Relaxed surfaces of GeAs2Se4 (R-3m)

Miller indices refer to the conventional cell with roughly a = 3.9 Å, c = 40.2 Å. A slab's termination, or an adsorbate's site, needn't be the most stable one. Unless it was free, the lattice is the bulk crystal's, which may come from another functional.

A (0001) slab (4 As, 2 Ge and 8 Se atoms), relaxed in r2SCAN+rVV10 with the first 8 atoms held:
14
Lattice="3.8192 0 0 -1.9096 3.3075 0 0 0 36.1834" pbc="T T F"
Ge 0 0 11.782
Se 0 2.205 13.431
As 1.91 1.102 15.197
Se 0 0 16.613
Se 0 2.205 19.57
As 1.91 1.102 20.987
Se 0 0 22.752
Ge 0 2.205 24.402
Se 0 0 6.96
As 0 2.205 8.368
Se 1.91 1.102 10.144
Se 1.91 1.102 26.039
As 0 0 27.815
Se 0 2.205 29.224

A (0001) slab (2 As, 1 Ge and 4 Se atoms), relaxed in r2SCAN+D4:
7
Lattice="3.8192 0 0 -1.9096 3.3075 0 0 0 23.5633" pbc="T T F"
Se 0 0 6.956
As 0 2.205 8.366
Se 1.91 1.102 10.138
Ge 0 0 11.782
Se 0 2.205 13.425
As 1.91 1.102 15.198
Se 0 0 16.608
